Relaxed structures from a DFT study of an O vacancy near the interface of HfO2/SiO2 on Si0.5Ge0.5(001) strained to Si

They can include metastable forms and reference structures, such as a clean host or a free molecule. Learned potentials proposed many of the starting structures, and made any amorphous part.

A reaction's end (Ge40H6Hf33O129Si82), relaxed in r2SCAN:
290
Lattice="10.8885 0 0 0 10.8885 0 1.0953 -0.3708 38.3968" pbc="T T T"
O 2.838 2.743 0.008
O 8.301 8.12 0.052
Si 9.455 9.263 0.139
Si 4.029 3.852 0.164
Si 1.962 7.045 0.244
Si 4.025 9.431 0.229
Si 1.587 1.732 0.271
Si 7.204 6.96 0.344
Si 7.477 1.799 0.43
Si 9.108 3.609 0.436
Si 0.193 8.098 1.441
Si 2.823 0.085 1.497
Si 5.638 2.741 1.546
Ge 5.592 8.217 1.529
Si 8.47 0.035 1.573
Si 3.021 5.481 1.58
Ge 0.063 2.79 1.675
Si 8.299 5.404 1.68
Si 4.242 1.374 2.913
Si 9.749 6.783 2.939
Ge 1.53 9.511 2.887
Ge 7.003 9.594 2.943
Ge 1.54 4.191 2.979
Ge 4.309 6.837 3.032
Ge 9.741 1.315 3.111
Ge 6.919 4.085 3.067
Si 5.571 0.018 4.346
Si 2.902 2.739 4.306
Si 8.369 8.162 4.297
Si 8.347 2.73 4.421
Si 0.158 5.485 4.41
Si 2.911 8.22 4.358
Ge 5.627 5.483 4.5
Ge 0.247 10.836 4.454
Ge 1.602 1.408 5.811
Ge 6.966 1.354 5.76
Ge 4.176 4.089 5.794
Si 9.71 4.094 5.795
Ge 1.557 6.844 5.76
Ge 7.055 6.873 5.838
Si 4.258 9.549 5.78
Ge 9.659 9.499 5.785
Si 2.94 0.019 7.2
Si 8.34 0.019 7.169
Ge 5.603 2.738 7.179
Si 11.045 2.732 7.194
Si 8.388 5.447 7.208
Si 2.889 5.499 7.191
Si 5.599 8.199 7.201
Ge 11.057 8.164 7.209
Ge 4.257 1.391 8.632
Si 9.68 1.358 8.567
Ge 1.548 4.116 8.574
Ge 6.982 4.108 8.604
Si 4.252 6.814 8.586
Ge 7.009 9.549 8.59
Ge 1.545 9.561 8.603
Ge 9.693 6.81 8.654
Ge 5.672 0.048 10.037
Si 10.985 -0.013 9.971
Si 8.325 2.687 9.97
Si 2.939 2.817 9.998
Si 5.58 5.454 9.991
Si 2.915 8.171 9.975
Si 8.343 8.2 10.034
Ge 11.092 5.454 10.063
Ge 1.536 1.378 11.233
Ge 9.62 4.07 11.373
Ge 6.953 6.808 11.386
Ge 4.274 9.533 11.375
Ge 7.022 1.401 11.53
Si 4.291 4.127 11.46
Ge 1.585 6.866 11.47
Si 9.664 9.543 11.45
Si 2.91 0.087 12.634
Ge 11.038 2.662 12.685
Si 8.298 5.45 12.783
Si 11.012 8.191 12.833
Si 8.312 -0.067 12.936
Si 5.619 2.78 12.911
Si 2.995 5.526 12.859
Ge 5.627 8.191 12.87
Ge 1.532 4.097 14.012
Ge 1.599 9.616 14.034
Si 4.228 1.317 14.143
Ge 9.731 1.308 14.22
Si 9.612 6.81 14.174
Ge 6.982 4.176 14.349
Ge 4.259 6.9 14.419
Ge 6.978 9.473 14.482
Si 2.626 2.52 15.346
Si 10.874 5.243 15.346
Si 0.522 0.23 15.481
Si 8.713 2.98 15.495
Si 3.224 8.797 15.548
Si 5.024 10.446 15.519
Si 6.103 6.021 15.657
Si 8.003 7.613 15.749
O 1.552 1.424 15.92
O 9.827 4.106 15.964
H 0.738 5.912 16.43
O 3.137 3.308 16.675
O 8.229 2.175 16.833
H 5.285 0.05 16.905
O 11.127 10.322 16.885
O 2.411 8.708 17.007
O 5.447 5.716 17.14
O 8.665 7.812 17.278
Si 1.191 9.412 17.848
O 6.594 3.629 18.146
Si 2.693 3.4 18.23
Si 7.934 2.733 18.325
O 10.088 5.876 18.349
O 1.17 4.004 18.377
Si 5.459 4.739 18.421
Si 9.698 7.439 18.495
O 11.073 8.298 18.456
O 9.329 3.429 18.815
O 3.945 4.277 18.825
O 2.768 1.93 18.892
Si 10.595 4.465 18.98
O 1.882 10.304 19.015
O 7.454 1.568 19.313
H 5.155 8.452 19.452
O 6.032 5.565 19.682
H 5.123 7.731 19.677
Si 2.101 0.805 19.839
O 8.97 7.7 19.953
O 0.632 1.39 20.238
O 6.742 10.116 20.316
Si 7.59 0.594 20.586
O 10.806 4.699 20.556
O 9.195 0.324 20.724
O 2.974 0.579 21.177
Si 6.443 5.163 21.193
Si 10.448 1.079 21.382
O 7.888 4.509 21.442
Si 9.217 7.983 21.54
Hf 6.038 8.801 21.597
O 5.329 4.126 21.788
O 6.417 6.645 21.88
O 10.4 8.943 21.873
O 7.147 1.239 21.989
O 3.321 5.756 21.994
Hf 9.784 4.48 22.169
O 10.079 2.434 22.264
O 4.208 8.232 22.283
O 9.357 6.584 22.408
O 7.883 8.571 22.371
O 2.881 3.142 22.491
Si 3.93 4.353 22.534
O 1.603 7.694 22.458
O 11.083 0.279 22.645
Si 3.059 7.173 22.716
O 5.441 10.278 22.881
Hf 3.18 1.025 23.103
Hf 0.726 9.225 23.426
O 11.347 4.835 23.483
O 2.611 9.955 23.602
Hf 7.62 6.64 23.682
Hf 6.615 0.847 23.859
O 4.934 1.95 23.901
O 1.629 1.807 24.061
O 3.877 4.585 24.189
O 6.514 5.001 24.154
Hf 10.473 1.529 24.291
O 8.906 4.866 24.289
O 8.451 1.972 24.351
O 3.376 7.183 24.387
O 5.922 7.603 24.41
Hf 4.486 9.181 24.433
Hf 1.881 3.82 24.512
O 11.509 7.82 24.969
O 10.671 10.583 25.048
Hf 10.47 6.032 25.076
O 8.776 7.457 25.128
O 6.258 10.14 25.207
Hf 7.546 3.599 25.345
Hf 5.08 5.91 25.326
O 3.751 0.331 25.373
O 11.036 3.067 25.585
O 1.415 5.471 25.814
O 6.612 1.663 25.869
Hf 4.575 2.189 26.039
O 2.751 3.002 26.233
O 5.625 3.999 26.263
Hf 2.196 7.312 26.336
O 3.749 8.769 26.341
O 6.744 6.255 26.66
O 3.799 6.019 26.844
O 9.824 5.988 26.948
O 8.635 9.764 26.852
Hf 6.85 -0.253 27.077
Hf 8.332 7.58 27.122
Hf 10.557 10.41 27.109
O 1.487 0.766 27.165
O 8.033 3.746 27.238
O 1.312 9.108 27.19
Hf 3.054 10.465 27.218
O 9.958 1.443 27.352
Hf 0.974 2.706 27.488
O 4.723 0.881 27.672
O 6.525 8.808 27.881
Hf 6.546 4.904 28.228
O 1.984 6.901 28.402
O 10.004 7.938 28.355
O 7.297 1.121 28.513
O 10.423 3.901 28.531
O 2.273 3.786 28.648
Hf 8.911 2.48 28.702
O 4.938 3.661 28.789
Hf 3.413 5.466 28.825
O 8.057 6.161 28.887
Hf 9.989 5.842 29.084
O 5.26 6.38 29.179
O 2.804 9.715 29.184
O 10.656 10.328 29.194
Hf 0.868 8.503 29.302
Hf 5.63 1.869 29.53
O 0.96 1.857 29.669
O 7.334 3.454 29.731
Hf 5.796 8.322 29.713
O 5.44 10.478 29.985
O 3.76 1.499 30.221
O 11.104 6.928 30.442
Hf 2.39 2.962 30.526
O 9.312 1.869 30.598
O 2.937 5.106 30.71
O 7.413 8.2 30.69
Hf 3.633 10.354 30.84
Hf 10.932 0.48 30.907
O 9.568 4.657 31.062
O 4.431 8.461 31.21
O 0.953 9.353 31.21
O 5.881 2.495 31.566
Hf 7.96 3.232 31.72
O 1.978 0.85 31.924
O 1.086 3.679 31.976
Si 10.607 4.494 32.28
Si 7.741 8.394 32.26
O 3.531 3.371 32.396
O 7.103 4.916 32.399
O 9.201 7.83 32.525
Hf 11.194 7.86 32.467
O 9.912 0.08 32.599
O 2.421 7.204 32.586
O 7.492 9.94 32.637
Si 4.862 2.593 32.84
Hf 2.543 5.175 32.785
O 11.263 5.804 32.948
O 7.836 1.693 32.951
O 3.241 9.829 33.02
O 6.529 7.579 33.073
Si 8.439 0.234 33.244
O 4.291 1.109 33.213
Si 2.778 0.467 33.313
O 4.751 5.934 33.263
Hf 4.084 7.944 33.28
O 9.787 3.571 33.375
Si 6.401 5.927 33.412
O 5.464 3.315 34.175
O 11.219 8.713 34.259
O 1.949 0.769 34.629
O 2.466 5.189 34.747
O 7.209 5.831 34.827
O 8.29 0.056 34.869
Si 10.004 3.424 35.038
O 3.446 7.605 35.139
O 11.528 2.869 35.386
O 8.804 2.504 35.574
O 9.669 4.907 35.57
O 9.282 7.459 35.57
O 3.506 2.532 35.651
Si 5.133 2.79 35.701
Si 10.78 8.13 35.691
O 6.214 1.557 35.831
Si 1.977 1.944 35.756
Si 8.515 6.046 35.782
Si 2.468 6.444 35.764
Si 7.827 1.234 35.873
O 11.849 6.972 36.052
O 10.836 9.207 36.941
O 5.465 3.784 36.955
O 1.885 1.243 37.215
O 2.889 5.875 37.231
O 7.909 5.95 37.287
O 8.155 0.774 37.377
H 5.725 9.609 37.383
H 10.679 3.653 37.499
O 3.997 7.943 38.21

A reaction's end (Ge40H6Hf33O129Si82), relaxed in r2SCAN:
290
Lattice="10.8885 0 0 0 10.8885 0 1.0953 -0.3708 38.3968" pbc="T T T"
O 2.835 2.752 0.007
O 8.298 8.129 0.05
Si 9.454 9.27 0.139
Si 4.027 3.86 0.163
Si 1.962 7.052 0.245
Si 4.023 9.439 0.228
Si 1.586 1.74 0.272
Si 7.204 6.967 0.344
Si 7.477 1.807 0.43
Si 9.108 3.618 0.436
Si 0.192 8.107 1.441
Si 2.822 0.094 1.497
Si 5.637 2.75 1.545
Ge 5.591 8.226 1.528
Si 8.47 0.044 1.573
Si 3.02 5.49 1.58
Ge 0.062 2.798 1.675
Si 8.299 5.412 1.679
Si 4.241 1.384 2.913
Si 9.747 6.793 2.939
Ge 1.528 9.52 2.886
Ge 7.002 9.604 2.942
Ge 1.539 4.2 2.979
Ge 4.307 6.846 3.032
Ge 9.74 1.324 3.111
Ge 6.918 4.095 3.066
Si 5.57 0.028 4.345
Si 2.901 2.749 4.306
Si 8.368 8.172 4.297
Si 8.346 2.741 4.42
Si 0.157 5.495 4.41
Si 2.91 8.23 4.358
Ge 0.246 -0.043 4.454
Ge 5.627 5.492 4.499
Ge 1.6 1.418 5.811
Ge 6.963 1.365 5.759
Ge 4.176 4.099 5.794
Si 9.708 4.105 5.795
Ge 1.555 6.855 5.76
Ge 7.053 6.884 5.837
Ge 9.658 9.509 5.785
Si 4.256 9.56 5.779
Si 2.938 0.029 7.201
Si 8.339 0.032 7.167
Ge 5.601 2.748 7.181
Si 11.044 2.743 7.193
Si 2.889 5.511 7.189
Si 8.386 5.458 7.207
Si 5.597 8.21 7.2
Ge 11.056 8.175 7.21
Ge 4.254 1.401 8.634
Si 9.679 1.369 8.566
Ge 1.548 4.128 8.57
Ge 6.982 4.119 8.603
Si 4.249 6.827 8.586
Ge 1.544 9.573 8.605
Ge 7.007 9.563 8.586
Ge 9.691 6.821 8.654
Si 10.983 -0.001 9.972
Ge 5.67 0.057 10.039
Si 8.324 2.699 9.969
Si 2.934 2.83 9.998
Si 5.579 5.467 9.988
Si 2.914 8.185 9.979
Si 8.341 8.217 10.029
Ge 11.093 5.465 10.059
Ge 1.532 1.391 11.235
Ge 9.626 4.08 11.369
Ge 6.95 6.827 11.379
Ge 4.275 9.543 11.384
Ge 7.02 1.413 11.528
Si 4.289 4.141 11.455
Ge 1.579 6.878 11.47
Si 9.66 9.556 11.452
Si 2.91 0.104 12.635
Ge 11.032 2.671 12.694
Si 8.305 5.472 12.764
Si 11.006 8.203 12.836
Si 8.307 -0.056 12.937
Si 5.617 2.795 12.904
Si 2.994 5.541 12.855
Ge 5.627 8.195 12.88
Ge 1.538 4.108 14.008
Ge 1.591 9.635 14.03
Si 4.228 1.336 14.145
Ge 9.716 1.32 14.233
Si 9.602 6.823 14.178
Ge 6.983 4.209 14.316
Ge 4.245 6.911 14.427
Ge 6.973 9.489 14.487
Si 10.88 5.254 15.337
Si 2.627 2.536 15.354
Si 0.518 0.245 15.483
Si 8.692 3.009 15.483
Si 3.217 8.813 15.541
Si 5.018 10.462 15.521
Si 6.083 6.018 15.659
Si 7.994 7.634 15.761
O 1.549 1.439 15.916
O 9.841 4.104 15.951
H 0.734 5.92 16.429
O 3.127 3.314 16.694
O 8.14 2.258 16.822
H 5.277 0.063 16.907
O 11.131 10.34 16.888
O 2.402 8.711 16.996
H 8.257 5.21 17.13
O 5.431 5.609 17.117
O 8.695 7.839 17.277
H 7.76 5.434 17.628
Si 1.198 9.427 17.846
Si 2.652 3.405 18.241
Si 7.872 2.718 18.349
O 6.442 3.493 18.32
O 1.114 3.964 18.36
O 10.15 5.907 18.386
Si 5.391 4.71 18.456
Si 9.715 7.461 18.506
O 11.078 8.332 18.477
O 9.258 3.464 18.818
O 2.755 1.942 18.911
O 3.859 4.323 18.859
Si 10.563 4.457 18.987
O 1.905 10.31 19.007
O 7.528 1.457 19.274
O 6.009 5.587 19.668
Si 2.095 0.803 19.843
O 8.974 7.706 19.962
O 0.611 1.358 20.233
O 6.732 10.046 20.314
Si 7.595 0.525 20.578
O 10.795 4.652 20.564
O 9.193 0.248 20.773
O 2.963 0.578 21.183
Si 6.438 5.165 21.172
Si 10.443 1.04 21.391
O 7.88 4.499 21.423
Si 9.225 7.97 21.55
Hf 6.051 8.779 21.644
O 5.325 4.129 21.776
O 6.433 6.637 21.878
O 10.409 8.925 21.89
O 7.127 1.195 21.965
O 3.301 5.738 21.995
Hf 9.767 4.45 22.171
O 4.197 8.21 22.207
O 10.066 2.401 22.264
O 9.359 6.561 22.406
O 7.903 8.558 22.402
O 2.884 3.129 22.497
Si 3.929 4.345 22.53
O 1.599 7.679 22.467
O 11.106 0.265 22.654
Si 3.061 7.168 22.697
O 5.442 10.257 22.898
Hf 3.177 1.018 23.103
Hf 0.734 9.213 23.435
O 11.337 4.81 23.483
O 2.627 9.938 23.604
Hf 7.629 6.625 23.684
Hf 6.62 0.837 23.854
O 4.936 1.934 23.899
O 1.631 1.798 24.069
O 3.88 4.578 24.186
O 6.512 4.992 24.153
Hf 10.476 1.52 24.293
O 8.448 1.963 24.343
O 8.903 4.854 24.293
O 3.39 7.191 24.372
O 5.923 7.604 24.385
Hf 1.883 3.812 24.509
Hf 4.48 9.181 24.453
O 11.511 7.811 24.979
Hf 10.474 6.02 25.074
O 8.783 7.447 25.127
O 10.672 10.576 25.054
O 6.259 10.139 25.215
Hf 7.542 3.59 25.346
Hf 5.08 5.908 25.317
O 3.751 0.319 25.381
O 11.036 3.058 25.587
O 1.421 5.464 25.806
O 6.613 1.66 25.868
Hf 4.576 2.183 26.038
O 2.753 2.995 26.233
O 5.624 3.995 26.264
Hf 2.198 7.305 26.339
O 3.754 8.761 26.355
O 6.743 6.256 26.651
O 3.801 6.013 26.839
O 9.831 5.982 26.947
O 8.638 9.759 26.852
Hf 6.855 -0.256 27.082
Hf 8.337 7.576 27.119
Hf 10.559 10.405 27.114
O 1.488 0.761 27.171
O 8.034 3.744 27.237
O 1.317 9.105 27.194
Hf 3.055 10.462 27.228
O 9.958 1.437 27.356
Hf 0.975 2.701 27.489
O 4.723 0.882 27.676
O 6.528 8.805 27.882
Hf 6.547 4.903 28.223
O 1.984 6.894 28.399
O 10.008 7.936 28.352
O 7.298 1.122 28.515
O 10.425 3.898 28.532
O 2.275 3.782 28.648
Hf 8.912 2.479 28.704
O 4.939 3.663 28.79
Hf 3.417 5.46 28.824
O 8.06 6.16 28.88
Hf 9.992 5.84 29.084
O 5.262 6.379 29.175
O 2.805 9.711 29.192
O 10.657 10.323 29.198
Hf 0.87 8.499 29.305
Hf 5.631 1.87 29.531
O 0.96 1.854 29.67
O 7.334 3.455 29.73
Hf 5.799 8.32 29.714
O 5.443 10.476 29.985
O 3.762 1.498 30.222
O 11.105 6.925 30.442
Hf 2.39 2.96 30.527
O 9.313 1.868 30.599
O 2.938 5.105 30.709
O 7.416 8.198 30.691
Hf 3.639 10.354 30.844
Hf 10.933 0.478 30.91
O 9.569 4.657 31.06
O 4.434 8.46 31.212
O 0.952 9.351 31.214
O 5.881 2.497 31.565
Hf 7.961 3.233 31.721
O 1.978 0.849 31.925
O 1.086 3.679 31.976
Si 10.607 4.494 32.279
Si 7.742 8.393 32.261
O 3.531 3.371 32.397
O 7.104 4.917 32.399
O 9.202 7.829 32.526
Hf 11.194 7.859 32.47
O 9.912 0.081 32.602
O 2.422 7.204 32.586
O 7.493 9.94 32.637
Si 4.862 2.593 32.841
Hf 2.543 5.176 32.785
O 7.835 1.694 32.95
O 11.264 5.803 32.948
O 3.243 9.83 33.021
O 6.529 7.579 33.075
Si 8.438 0.235 33.246
O 4.292 1.109 33.212
Si 2.779 0.467 33.314
O 4.752 5.934 33.264
Hf 4.086 7.943 33.281
O 9.785 3.572 33.374
Si 6.402 5.927 33.412
O 5.464 3.316 34.174
O 11.219 8.715 34.259
O 1.95 0.769 34.63
O 2.466 5.191 34.747
O 7.21 5.831 34.828
O 8.288 0.058 34.87
Si 10.004 3.426 35.038
O 3.446 7.607 35.14
O 11.528 2.871 35.383
O 3.506 2.535 35.649
O 8.803 2.507 35.572
O 9.669 4.91 35.569
O 9.282 7.461 35.569
Si 5.133 2.793 35.702
Si 10.78 8.134 35.692
O 6.213 1.561 35.833
Si 1.977 1.947 35.756
Si 8.516 6.049 35.783
Si 2.468 6.446 35.765
Si 7.826 1.237 35.874
O 11.849 6.974 36.052
O 10.836 9.212 36.94
O 5.464 3.79 36.954
O 1.884 1.248 37.216
O 2.889 5.879 37.232
O 7.91 5.955 37.287
O 8.155 0.78 37.378
H 5.722 9.617 37.381
H 10.678 3.661 37.498
O 3.995 7.951 38.209

A reaction's end (Ge40H6Hf33O129Si82), relaxed in r2SCAN:
290
Lattice="10.8885 0 0 0 10.8885 0 1.0953 -0.3708 38.3968" pbc="T T T"
O 2.804 2.696 0.009
O 8.261 8.08 0.059
Si 3.992 3.806 0.176
Si 1.918 6.994 0.244
Si 9.418 9.219 0.154
Si 3.982 9.382 0.239
Si 1.55 1.688 0.266
Si 7.167 6.916 0.348
Si 7.438 1.753 0.429
Si 9.065 3.56 0.445
Si 0.147 8.04 1.448
Si 2.773 0.034 1.501
Si 5.593 2.681 1.549
Ge 5.545 8.16 1.534
Si 2.966 5.427 1.583
Si 8.417 10.872 1.577
Ge 10.907 2.729 1.677
Si 8.249 5.351 1.687
Si 4.193 1.317 2.918
Si 9.7 6.726 2.946
Ge 1.48 9.454 2.89
Ge 6.954 9.537 2.948
Ge 1.491 4.132 2.982
Ge 4.253 6.778 3.033
Ge 9.69 1.256 3.114
Ge 6.869 4.024 3.069
Si 2.848 2.676 4.31
Si 8.314 8.1 4.303
Si 8.291 2.665 4.425
Si 10.991 5.418 4.414
Si 2.854 8.155 4.362
Si 5.516 10.841 4.35
Ge 5.561 5.412 4.496
Ge 0.186 10.767 4.457
Ge 1.543 1.34 5.807
Ge 6.91 1.285 5.766
Ge 4.118 4.02 5.805
Si 9.651 4.026 5.797
Ge 1.499 6.776 5.765
Ge 6.988 6.801 5.825
Ge 9.602 9.432 5.797
Si 4.202 9.48 5.781
Si 2.875 -0.055 7.193
Si 8.277 -0.053 7.183
Ge 5.541 2.662 7.187
Si 10.982 2.655 7.191
Si 2.825 5.427 7.2
Si 8.31 5.372 7.196
Si 5.537 8.119 7.196
Ge 10.991 8.085 7.219
Ge 4.192 1.304 8.631
Si 9.621 1.288 8.576
Ge 1.476 4.038 8.573
Ge 6.924 4.03 8.608
Si 4.191 6.742 8.592
Ge 9.6 6.731 8.646
Ge 1.485 9.489 8.601
Ge 6.946 9.456 8.59
Ge 5.596 -0.062 10.03
Si 8.265 2.614 9.985
Si 2.861 2.725 9.988
Si 5.521 5.376 9.992
Ge 10.977 5.357 10.043
Si 2.85 8.102 9.977
Si 10.918 10.789 9.972
Si 8.271 8.116 10.055
Ge 1.462 1.289 11.236
Si 4.219 4.034 11.428
Ge 9.541 3.993 11.421
Ge 6.879 6.723 11.414
Ge 1.45 6.8 11.403
Ge 4.211 9.443 11.406
Ge 6.967 1.276 11.502
Si 9.602 9.464 11.466
Si 2.833 0.003 12.647
Ge 10.951 2.54 12.707
Si 2.827 5.425 12.733
Si 5.542 2.633 12.842
Si 8.217 5.382 12.843
Ge 5.55 8.084 12.919
Si 10.944 8.115 12.854
Si 8.254 10.727 12.961
Ge 1.466 3.992 13.977
Si 4.176 1.222 14.14
Ge 1.533 9.543 14.072
Si 9.559 6.754 14.235
Ge 9.685 1.182 14.29
Ge 6.905 3.954 14.284
Ge 3.991 6.777 14.3
Ge 6.965 9.361 14.532
H 6.699 6.706 15.047
Si 2.612 2.484 15.344
Si 10.841 5.16 15.318
Si 5.698 5.659 15.408
Si 8.667 2.89 15.514
Si 3.212 8.718 15.525
Si 5.001 10.353 15.505
Si 0.53 0.16 15.571
O 1.528 1.407 15.928
O 9.759 4.052 15.931
Si 8.323 7.829 16.008
H 0.737 5.793 16.399
O 3.12 3.316 16.653
H 7.411 7 16.818
H 5.188 -0.051 16.905
O 8.201 2.162 16.896
O 5.422 5.671 17.024
O 2.531 8.654 17.041
O 11.287 10.293 17.019
O 9.313 8.284 17.27
Si 1.418 9.427 17.954
Si 2.7 3.477 18.214
O 6.572 3.664 18.175
O 10.181 6.015 18.344
Si 7.934 2.804 18.359
O 1.17 4.057 18.355
Si 5.454 4.808 18.385
Si 9.993 7.611 18.585
O 9.32 3.567 18.779
O 3.93 4.389 18.786
O 0.542 8.335 18.768
O 2.832 2.047 18.939
Si 10.613 4.568 18.96
O 2.184 10.381 19.012
O 7.5 1.662 19.392
O 6.043 5.67 19.62
Si 2.228 0.875 19.86
O 9.106 7.815 19.963
O 0.706 1.348 20.214
O 6.773 10.155 20.317
O 10.829 4.767 20.54
Si 7.644 0.623 20.607
O 9.251 0.34 20.714
Si 6.468 5.255 21.13
O 3.08 0.678 21.213
Si 10.51 1.099 21.363
O 7.912 4.592 21.395
Si 9.276 8.053 21.563
Hf 6.083 8.876 21.637
O 5.356 4.221 21.743
O 6.462 6.723 21.843
O 10.431 9.023 21.942
O 7.225 1.234 22.032
O 3.328 5.818 21.984
Hf 9.804 4.521 22.146
O 10.122 2.472 22.217
O 4.235 8.289 22.205
O 9.402 6.635 22.403
O 7.932 8.628 22.386
O 2.933 3.202 22.504
Si 3.968 4.428 22.517
O 1.632 7.764 22.466
O 11.152 0.343 22.647
Si 3.094 7.247 22.69
O 5.475 10.336 22.915
Hf 3.246 1.095 23.135
O 11.37 4.865 23.47
Hf 0.779 9.293 23.456
O 2.674 10.014 23.615
Hf 7.657 6.687 23.66
Hf 6.667 0.891 23.899
O 4.996 2.015 23.931
O 1.674 1.867 24.067
O 6.547 5.058 24.141
O 3.918 4.665 24.172
Hf 10.517 1.594 24.269
O 8.937 4.914 24.271
O 8.494 2.04 24.352
O 3.421 7.266 24.367
O 5.958 7.664 24.376
Hf 1.929 3.88 24.501
Hf 4.517 9.242 24.457
O 10.706 -0.234 25.048
O 11.54 7.875 24.982
Hf 10.503 6.08 25.059
O 8.805 7.497 25.118
O 6.299 10.183 25.234
Hf 7.584 3.658 25.34
Hf 5.117 5.973 25.31
O 3.799 0.385 25.394
O 11.073 3.121 25.58
O 1.453 5.527 25.793
O 6.664 1.71 25.898
Hf 4.623 2.242 26.075
O 2.797 3.057 26.223
O 5.666 4.058 26.249
Hf 2.229 7.361 26.334
O 3.788 8.817 26.36
O 6.774 6.305 26.65
O 3.831 6.066 26.83
O 9.86 6.027 26.933
O 8.678 9.802 26.856
Hf 6.892 -0.218 27.102
Hf 8.368 7.617 27.114
Hf 10.595 10.464 27.106
O 1.528 0.814 27.165
O 8.067 3.791 27.238
O 1.346 9.155 27.195
Hf 3.09 10.511 27.238
O 9.994 1.492 27.359
Hf 1 2.75 27.474
O 4.766 0.911 27.691
O 6.568 8.839 27.89
Hf 6.573 4.94 28.213
O 2.012 6.937 28.396
O 10.034 7.965 28.359
O 7.339 1.155 28.534
O 10.457 3.944 28.53
O 2.304 3.814 28.639
Hf 8.943 2.526 28.709
O 4.969 3.675 28.75
Hf 3.434 5.497 28.81
O 8.084 6.195 28.873
Hf 10.014 5.879 29.081
O 5.282 6.402 29.17
O 2.827 9.753 29.199
O 10.682 10.362 29.189
Hf 0.89 8.537 29.306
Hf 5.661 1.905 29.533
O 0.978 1.889 29.665
O 7.352 3.49 29.731
Hf 5.817 8.341 29.712
O 5.475 10.501 29.988
O 3.788 1.529 30.218
O 11.131 6.953 30.442
Hf 2.409 2.986 30.517
O 9.337 1.907 30.602
O 2.969 5.129 30.697
O 7.425 8.192 30.695
Hf 3.675 10.385 30.847
Hf 10.951 0.509 30.906
O 9.578 4.689 31.06
O 4.455 8.485 31.214
O 0.949 9.379 31.215
O 5.892 2.531 31.568
Hf 7.975 3.26 31.722
O 1.994 0.872 31.914
O 1.098 3.711 31.96
Si 10.617 4.518 32.276
Si 7.749 8.405 32.263
O 3.536 3.391 32.393
O 7.112 4.94 32.397
O 9.209 7.844 32.53
Hf 11.2 7.884 32.472
O 9.921 0.101 32.59
O 2.428 7.23 32.581
O 7.501 9.957 32.613
Si 4.867 2.616 32.839
Hf 2.551 5.2 32.77
O 7.842 1.709 32.94
O 11.271 5.826 32.948
O 3.252 9.848 33.019
O 6.537 7.599 33.086
Si 8.445 0.249 33.229
O 4.299 1.127 33.199
Si 2.785 0.485 33.306
O 4.755 5.954 33.251
Hf 4.089 7.962 33.286
O 9.796 3.585 33.366
Si 6.403 5.945 33.41
O 5.456 3.33 34.184
O 11.21 8.722 34.272
O 1.943 0.775 34.614
O 2.472 5.187 34.73
O 7.199 5.831 34.829
O 8.288 0.057 34.85
Si 10.001 3.423 35.032
O 3.446 7.6 35.141
O 11.523 2.871 35.383
O 8.8 2.499 35.56
O 9.662 4.903 35.569
O 9.272 7.449 35.575
O 3.498 2.523 35.651
Si 5.124 2.784 35.703
Si 10.77 8.12 35.697
O 6.208 1.553 35.814
Si 1.967 1.939 35.753
Si 8.505 6.037 35.785
Si 2.465 6.434 35.756
Si 7.821 1.229 35.859
O 11.845 6.962 36.039
O 5.444 3.756 36.975
O 10.816 9.177 36.962
O 1.86 1.221 37.201
O 2.866 5.84 37.219
O 7.889 5.918 37.283
O 8.14 0.755 37.359
H 5.684 9.561 37.393
H 10.633 3.602 37.505
O 3.95 7.899 38.222
